Relaxed surfaces of V5W3O20 (P1)

Miller indices refer to the conventional cell with roughly a = 3.9 Å, b = 7.6 Å, c = 13.0 Å, alpha = 73.2°, beta = 89.5°, gamma = 89.9°. A slab's termination, or an adsorbate's site, needn't be the most stable one. Unless it was free, the lattice is the bulk crystal's, which may come from another functional.

A (100) slab with H added as an adsorbate (HO40V10W6, net moment 7 μB), relaxed in r2SCAN+U with the first 24 atoms held:
57
Lattice="7.4287 0 0 3.6763 12.1286 0 0 0 22.7777" pbc="T T F"
O 3.71 3.554 5.994
O 9.251 9.581 5.957
O 7.445 3.495 6.126
O 5.544 9.652 6.064
W 9.268 9.559 7.642
V 5.519 9.742 7.617
W 3.708 3.464 7.678
V 7.445 3.53 7.688
O 3.729 1.697 7.969
O 3.782 5.672 8.041
O 5.601 7.805 8.021
O 9.237 7.777 7.984
O 3.711 9.907 8.003
O 7.393 10.015 8.02
O 5.499 11.609 7.995
O 9.322 11.591 8.035
O 7.444 1.614 8.076
O 1.923 4.012 8.081
O 5.525 4.017 8.068
O 7.366 5.614 8.055
W 5.59 6.068 8.501
V 3.688 12.108 8.498
V 1.854 5.947 8.584
V 7.41 11.963 8.551
O 3.74 3.538 10.029
O 9.203 9.525 10.002
O 7.426 3.593 10.081
O 5.639 9.573 10.091
O 3.669 12.061 10.118
O 7.449 12.085 10.136
O 1.874 6.05 10.171
O 5.571 6.111 10.219
V 7.443 3.643 11.674
W 9.268 9.616 11.72
V 5.528 9.736 11.664
W 3.723 3.553 11.75
O 3.707 9.863 12.009
O 5.544 11.571 12.018
O 7.472 1.801 12.192
O 3.743 1.854 12.22
O 1.93 3.981 12.21
O 5.537 3.982 12.222
O 7.381 5.58 12.227
O 7.414 9.997 12.172
O 9.314 11.541 12.249
V 0.063 0.11 12.302
O 3.781 5.607 12.264
O 5.59 7.922 12.323
O 9.233 7.933 12.322
W 5.604 6.136 12.632
V 7.402 11.994 12.571
V 1.853 5.991 12.692
O 3.822 11.931 14.061
O 7.214 12.058 14.13
O 1.839 5.987 14.255
O 5.614 6.071 14.315
H 4.711 11.971 14.451

A (100) slab with H added as an adsorbate (HO40V10W6, net moment 7 μB), relaxed in r2SCAN+U with the first 24 atoms held:
57
Lattice="7.4287 0 0 3.6763 12.1286 0 0 0 22.7777" pbc="T T F"
O 1.852 6.068 6.003
O 5.611 6.164 5.957
O 3.776 12.126 6.134
O 7.359 12.092 6.076
V 1.855 6.029 7.564
W 5.612 6.179 7.64
V 7.408 12.043 7.637
V 0.051 0.117 7.693
O 7.462 1.817 7.98
O 3.745 1.886 8.028
O 1.939 4.018 7.993
O 5.533 4.026 7.987
O 7.383 5.611 8.014
O 3.788 5.671 8.003
O 5.629 7.977 7.988
O 9.234 7.971 7.965
O 9.352 11.602 8.003
O 3.723 9.899 8.114
O 7.41 10.044 8.082
O 5.503 11.622 8.117
W 3.725 3.591 8.475
V 7.448 3.632 8.523
W 9.269 9.674 8.506
V 5.509 9.798 8.541
O 5.565 6.16 10.003
O 7.419 0.01 10.135
O 7.428 3.594 10.137
O 1.879 6.122 10.069
O 5.55 9.668 10.111
O 7.44 12.123 10.054
O 3.744 3.579 10.197
O 9.256 9.582 10.215
V 7.408 12.009 11.648
V 0.018 0 11.728
V 1.859 6.025 11.658
W 5.581 6.106 11.724
O 1.9 4.029 12.109
O 7.372 5.601 12.138
O 7.431 1.723 12.183
O 5.547 4.005 12.17
O 3.779 5.656 12.184
O 3.659 10.091 12.205
O 7.45 10.113 12.204
O 5.484 11.73 12.183
O 9.313 11.701 12.192
O 3.711 1.731 12.269
O 5.597 7.783 12.256
O 9.265 7.82 12.321
V 7.449 3.547 12.376
W 3.699 3.492 12.537
W 9.281 9.634 12.617
V 5.543 9.803 12.684
O 7.512 3.584 14.116
O 3.666 3.589 14.226
O 5.539 9.734 14.249
O 9.272 9.692 14.304
H 7.704 2.809 14.66

A (100) slab with H added as an adsorbate (HO40V10W6, net moment 7 μB), relaxed in r2SCAN+U with the first 24 atoms held:
57
Lattice="7.4287 0 0 3.6763 12.1286 0 0 0 22.7777" pbc="T T F"
O 1.852 6.068 6.003
O 5.611 6.164 5.957
O 3.776 12.126 6.134
O 7.359 12.092 6.076
V 1.855 6.029 7.564
W 5.612 6.179 7.64
V 7.408 12.043 7.637
V 0.051 0.117 7.693
O 7.462 1.817 7.98
O 3.745 1.886 8.028
O 1.939 4.018 7.993
O 5.533 4.026 7.987
O 7.383 5.611 8.014
O 3.788 5.671 8.003
O 5.629 7.977 7.988
O 9.234 7.971 7.965
O 9.352 11.602 8.003
O 3.723 9.899 8.114
O 7.41 10.044 8.082
O 5.503 11.622 8.117
W 3.725 3.591 8.475
V 7.448 3.632 8.523
W 9.269 9.674 8.506
V 5.509 9.798 8.541
O 5.56 6.182 10.009
O 7.432 3.584 10.137
O 1.887 6.128 10.07
O 5.55 9.67 10.113
O 3.678 12.12 10.125
O 7.438 12.109 10.069
O 3.739 3.58 10.194
O 9.255 9.579 10.219
V 1.861 6.017 11.658
W 5.585 6.13 11.729
V 7.412 11.999 11.66
V 3.688 12.119 11.727
O 1.928 4.055 12.107
O 5.525 4.056 12.122
O 7.359 5.693 12.139
O 7.446 1.613 12.225
O 3.779 5.704 12.202
O 5.582 7.851 12.248
O 3.7 10 12.244
O 7.408 10.061 12.221
O 9.308 11.635 12.187
O 5.508 11.651 12.199
O 3.726 1.73 12.266
V 7.45 3.549 12.333
O 9.259 7.819 12.322
W 3.711 3.503 12.534
W 9.274 9.613 12.624
V 5.534 9.782 12.637
O 7.443 3.598 14.109
O 3.703 3.604 14.222
O 5.543 9.724 14.194
O 9.254 9.671 14.311
H 7.535 2.772 14.602

A (100) slab with H added as an adsorbate (HO40V10W6, net moment 7 μB), relaxed in r2SCAN+U with the first 24 atoms held:
57
Lattice="7.4287 0 0 3.6763 12.1286 0 0 0 22.7777" pbc="T T F"
O 1.852 6.068 6.003
O 5.611 6.164 5.957
O 3.776 12.126 6.134
O 7.359 12.092 6.076
V 1.855 6.029 7.564
W 5.612 6.179 7.64
V 7.408 12.043 7.637
V 0.051 0.117 7.693
O 7.462 1.817 7.98
O 3.745 1.886 8.028
O 1.939 4.018 7.993
O 5.533 4.026 7.987
O 7.383 5.611 8.014
O 3.788 5.671 8.003
O 5.629 7.977 7.988
O 9.234 7.971 7.965
O 9.352 11.602 8.003
O 3.723 9.899 8.114
O 7.41 10.044 8.082
O 5.503 11.622 8.117
W 3.725 3.591 8.475
V 7.448 3.632 8.523
W 9.269 9.674 8.506
V 5.509 9.798 8.541
O 3.723 0.007 10.042
O 5.577 6.135 10.018
O 0.024 0.003 10.132
O 7.423 3.581 10.115
O 1.873 6.097 10.077
O 5.542 9.706 10.121
O 3.747 3.569 10.198
O 9.263 9.587 10.221
V 7.454 12.023 11.631
V 7.337 0.019 11.723
V 1.859 5.981 11.664
W 5.593 6.067 11.739
O 9.27 11.693 12.146
O 7.396 1.651 12.23
O 1.917 4.024 12.156
O 5.532 4.023 12.224
O 3.773 5.645 12.197
O 7.379 5.614 12.179
O 3.673 10.12 12.24
O 7.434 10.106 12.19
O 3.732 1.716 12.309
O 5.578 7.757 12.276
O 9.276 7.809 12.315
O 5.523 11.827 12.417
W 3.701 3.498 12.587
V 7.452 3.549 12.577
W 9.277 9.602 12.59
V 5.551 9.708 12.72
H 1.87 0.213 13.238
O 7.492 3.534 14.141
O 3.67 3.58 14.272
O 5.575 9.667 14.281
O 9.244 9.69 14.275

A (100) slab with H added as an adsorbate (HO40V10W6, net moment 7 μB), relaxed in r2SCAN+U with the first 24 atoms held:
57
Lattice="7.4287 0 0 3.6763 12.1286 0 0 0 22.7777" pbc="T T F"
O 1.852 6.068 6.003
O 5.611 6.164 5.957
O 3.776 12.126 6.134
O 7.359 12.092 6.076
V 1.855 6.029 7.564
W 5.612 6.179 7.64
V 7.408 12.043 7.637
V 0.051 0.117 7.693
O 7.462 1.817 7.98
O 3.745 1.886 8.028
O 1.939 4.018 7.993
O 5.533 4.026 7.987
O 7.383 5.611 8.014
O 3.788 5.671 8.003
O 5.629 7.977 7.988
O 9.234 7.971 7.965
O 9.352 11.602 8.003
O 3.723 9.899 8.114
O 7.41 10.044 8.082
O 5.503 11.622 8.117
W 3.725 3.591 8.475
V 7.448 3.632 8.523
W 9.269 9.674 8.506
V 5.509 9.798 8.541
O 3.744 0.036 10.02
O 1.867 6.102 10.049
O 5.566 6.13 9.997
O 7.418 3.595 10.113
O 5.512 9.664 10.116
O 3.691 12.115 10.125
O 3.742 3.579 10.196
O 9.307 9.58 10.24
V 1.845 5.967 11.635
V 7.388 12.046 11.61
V 0.032 0.043 11.727
W 5.576 6.079 11.719
O 7.452 10.087 12.038
O 1.906 4.044 12.138
O 9.298 11.655 12.117
O 7.433 1.664 12.181
O 5.513 4.042 12.219
O 7.368 5.636 12.163
O 3.754 5.672 12.18
O 5.57 7.773 12.228
O 5.494 11.679 12.168
O 3.708 1.735 12.288
O 9.226 7.839 12.261
O 3.622 10.001 12.393
W 9.248 9.624 12.453
W 3.688 3.503 12.581
V 7.436 3.576 12.574
V 5.586 9.767 12.638
O 7.475 3.554 14.139
O 5.872 9.693 14.192
O 3.656 3.597 14.267
O 8.964 9.708 14.272
H 8.075 9.652 14.661

A (100) slab with H added as an adsorbate (HO40V10W6, net moment 7 μB), relaxed in r2SCAN+U with the first 24 atoms held:
57
Lattice="7.4287 0 0 3.6763 12.1286 0 0 0 22.7777" pbc="T T F"
O 3.71 3.554 5.994
O 9.251 9.581 5.957
O 7.445 3.495 6.126
O 5.544 9.652 6.064
W 9.268 9.559 7.642
V 5.519 9.742 7.617
W 3.708 3.464 7.678
V 7.445 3.53 7.688
O 3.729 1.697 7.969
O 3.782 5.672 8.041
O 5.601 7.805 8.021
O 9.237 7.777 7.984
O 3.711 9.907 8.003
O 7.393 10.015 8.02
O 5.499 11.609 7.995
O 9.322 11.591 8.035
O 7.444 1.614 8.076
O 1.923 4.012 8.081
O 5.525 4.017 8.068
O 7.366 5.614 8.055
W 5.59 6.068 8.501
V 3.688 12.108 8.498
V 1.854 5.947 8.584
V 7.41 11.963 8.551
O 3.738 3.557 10.017
O 5.592 9.564 10.047
O 9.257 9.563 10.006
O 7.434 3.559 10.097
O 3.663 12.06 10.11
O 7.44 12.085 10.141
O 1.876 6.043 10.172
O 5.572 6.104 10.219
V 5.563 9.729 11.628
W 3.726 3.574 11.737
V 7.445 3.626 11.685
W 9.296 9.635 11.726
O 5.465 11.675 12.038
O 3.674 9.972 12.116
O 7.467 1.73 12.199
O 3.739 1.875 12.203
O 1.927 3.973 12.215
O 5.543 3.96 12.217
O 7.389 5.557 12.207
O 7.472 10.085 12.173
O 3.784 5.599 12.263
O 5.613 7.897 12.335
O 9.238 7.946 12.277
O 9.371 11.652 12.277
V 0.068 0.059 12.399
W 5.614 6.13 12.631
V 7.382 12.048 12.551
V 1.849 5.991 12.668
O 3.919 12.039 14.134
O 7.151 12.106 14.111
O 1.829 6.013 14.232
O 5.632 6.041 14.316
H 4.816 12.091 14.505

A (100) slab with H added as an adsorbate (HO40V10W6, net moment 7 μB), relaxed in r2SCAN+U with the first 24 atoms held:
57
Lattice="7.4287 0 0 3.6763 12.1286 0 0 0 22.7777" pbc="T T F"
O 3.71 3.554 5.994
O 9.251 9.581 5.957
O 7.445 3.495 6.126
O 5.544 9.652 6.064
W 9.268 9.559 7.642
V 5.519 9.742 7.617
W 3.708 3.464 7.678
V 7.445 3.53 7.688
O 3.729 1.697 7.969
O 3.782 5.672 8.041
O 5.601 7.805 8.021
O 9.237 7.777 7.984
O 3.711 9.907 8.003
O 7.393 10.015 8.02
O 5.499 11.609 7.995
O 9.322 11.591 8.035
O 7.444 1.614 8.076
O 1.923 4.012 8.081
O 5.525 4.017 8.068
O 7.366 5.614 8.055
W 5.59 6.068 8.501
V 3.688 12.108 8.498
V 1.854 5.947 8.584
V 7.41 11.963 8.551
O 3.735 3.552 10.013
O 5.553 9.557 10.033
O 9.284 9.566 10.009
O 7.426 3.572 10.089
O 3.66 12.064 10.097
O 1.872 6.051 10.172
O 5.573 6.106 10.218
O 7.448 12.077 10.159
V 5.539 9.733 11.614
W 3.721 3.557 11.732
V 7.436 3.602 11.682
W 9.312 9.648 11.729
O 5.526 11.67 12.009
O 7.448 10.076 12.127
O 3.741 1.84 12.176
O 7.451 1.795 12.213
O 1.93 3.966 12.208
O 5.527 3.955 12.213
O 3.775 5.589 12.243
O 7.38 5.556 12.223
O 3.666 10.024 12.151
O 5.586 7.899 12.331
O 9.241 7.964 12.294
O 9.281 11.644 12.292
V 7.363 11.998 12.409
V 0.068 0.088 12.49
W 5.603 6.129 12.625
V 1.845 5.987 12.659
O 3.952 12.12 14.057
O 7.058 12.077 14.113
O 1.846 6.008 14.223
O 5.602 6.042 14.311
H 6.145 12.119 14.45
